Relaxed structures from a DFT study of the aqueous cleavage of the W-O bond of WO2(OH)-OWO2OH (a cluster model of WO3) by HF2⁻ with NH4⁺; 3 further explicit waters, its parts already together

They can include metastable forms and fragments. Learned potentials proposed many of the starting structures.

The reactants' complex (2 F, 13 H, 1 N, 10 O and 2 W atoms, singlet), relaxed in B3LYP-D4 in a continuum of water:
28
pbc="F F F"
O -0.991 -2.005 1.918
W -1.821 -0.383 1.489
O -2.7 0.142 2.891
O -2.95 -0.615 0.179
O -0.583 0.894 1.025
W 0.72 2.054 0.091
O 0.429 3.527 0.953
O 2.139 1.384 0.852
O 1.491 2.879 -1.47
F 1.576 -2.103 -0.643
F -0.177 -3.461 -0.058
N 2.022 -1.215 1.915
O 0.715 0.28 -1.363
O -1.243 2.46 -1.072
O -1.861 0.133 -2.23
H 1.12 -1.395 2.374
H 1.796 2.273 -2.165
H -0.723 -2.628 1.179
H 1.056 -0.597 -1.045
H 2.79 -1.556 2.501
H 2.015 -1.694 0.99
H 2.126 -0.198 1.727
H -0.151 0.097 -1.799
H 0.655 -2.836 -0.371
H -1.589 1.691 -1.601
H -1.151 3.195 -1.699
H -2.387 -0.276 -1.506
H -2.322 -0.047 -3.062

The products' complex (2 F, 13 H, 1 N, 10 O and 2 W atoms, singlet), relaxed in B3LYP-D4 in a continuum of water:
28
pbc="F F F"
O -1.103 2.049 2.393
W -1.631 2.487 0.756
O -0.378 3.466 -0.011
O -3.111 3.427 0.877
O -1.962 0.896 -0.241
W -0.005 -1.613 -2.546
O -0.219 0.079 -2.154
O -1.479 -2.429 -2.191
O 0.943 -1.952 -0.84
F -0.275 -1.373 -4.441
F 1.475 -2.68 -3.236
N -1.086 -1.477 1.211
O 2.096 -0.036 0.507
O 1.614 1.878 -1.065
O 0.762 0.168 2.7
H 1.594 0.072 1.393
H 1.405 -2.802 -0.752
H 0.128 0.936 2.667
H -1.595 -0.687 0.771
H -0.533 -1.11 2.004
H -1.357 0.643 -0.987
H -0.426 -1.862 0.51
H 1.676 -0.809 0.006
H 1.923 0.809 -0.084
H 1.032 1.356 -1.658
H 0.994 2.523 -0.647
H 1.256 0.243 3.531
H -1.739 -2.2 1.526

An intermediate (2 F, 13 H, 1 N, 10 O and 2 W atoms, singlet), relaxed in B3LYP-D4 in a continuum of water:
28
pbc="F F F"
O -2.897 1.018 0.939
W -1.466 1.157 -0.09
O -1.079 2.87 -0.321
O -1.817 0.427 -1.664
O -0.014 0.289 0.703
W 1.124 -1.034 1.544
O -0.158 -2.076 2.126
O 1.568 -0.126 2.95
O 0.836 -2.158 -0.485
F 2.496 -2.393 1.678
F 2.557 -0.215 0.31
N -2.742 -1.138 2.75
O 2.231 0.976 -1.901
O 1.258 3.296 -1.634
O 0.404 -0.64 -2.707
H -3.471 -1.842 2.591
H 0.107 -2.797 -0.448
H 1.514 0.389 -2.326
H -2.794 -0.815 3.722
H 1.82 3.869 -1.088
H 0.4 3.211 -1.141
H -1.803 -1.555 2.569
H 1.839 1.933 -1.768
H 0.7 -1.644 -1.322
H 0.351 -0.987 -3.61
H 2.399 0.563 -0.997
H -0.482 -0.25 -2.479
H -2.88 -0.33 2.1

An intermediate (2 F, 13 H, 1 N, 10 O and 2 W atoms, singlet), relaxed in B3LYP-D4 in a continuum of water:
28
pbc="F F F"
O 0.413 -0.172 2.82
W 1.667 -0.843 1.718
O 1.193 -2.46 1.166
O 3.203 -0.932 2.553
O 1.785 0.289 0.253
W 0.93 1.604 -0.947
O 1.648 0.993 -2.418
O 1.906 2.978 -0.54
O -0.538 2.654 -1.648
F -1.897 -0.77 3.105
F -0.616 0.132 -0.948
N -2.849 0.258 0.653
O 0.142 -2.285 -1.213
O -0.294 2 1.043
O 2.061 -1.711 -2.751
H -3.14 1.235 0.767
H -1.317 2.155 -1.944
H -0.258 -1.364 -1.121
H 0.54 -2.477 -0.299
H -3.629 -0.283 0.264
H -2.029 0.217 0.012
H -2.58 -0.131 1.577
H 0.941 -2.141 -1.87
H -0.907 -0.536 3.003
H -0.117 1.396 1.796
H -0.165 2.899 1.385
H 1.977 -0.726 -2.741
H 1.931 -1.977 -3.675

An intermediate (2 F, 13 H, 1 N, 10 O and 2 W atoms, singlet), relaxed in B3LYP-D4 in a continuum of water:
28
pbc="F F F"
O 0.229 1.747 -2.504
W -0.777 1.019 -1.251
O -1.951 -0.055 -2.002
O -1.653 2.282 -0.402
O 0.333 0.091 0.055
W 1.658 -1.673 -0.229
O 2.23 -3.299 -0.345
O 3.036 -0.721 -0.696
O -0.299 -2.567 0.432
F 1.833 -1.42 1.661
F 0.752 -1.567 -1.925
N 2.933 1.948 -1.658
O -2.81 0.914 1.787
O -0.195 0.673 2.46
O -2.692 -1.499 0.358
H 1.965 1.993 -2.044
H -0.442 -3.503 0.224
H -3.56 1.289 2.274
H 3.039 2.643 -0.911
H 0.149 0.329 1.054
H -1.181 0.748 2.42
H 3.62 2.137 -2.395
H -2.615 1.537 1.053
H -1.204 -2.115 0.428
H -2.67 -1.109 -0.54
H -0.009 -0.096 3.022
H -2.797 -0.716 0.945
H 3.08 0.992 -1.27
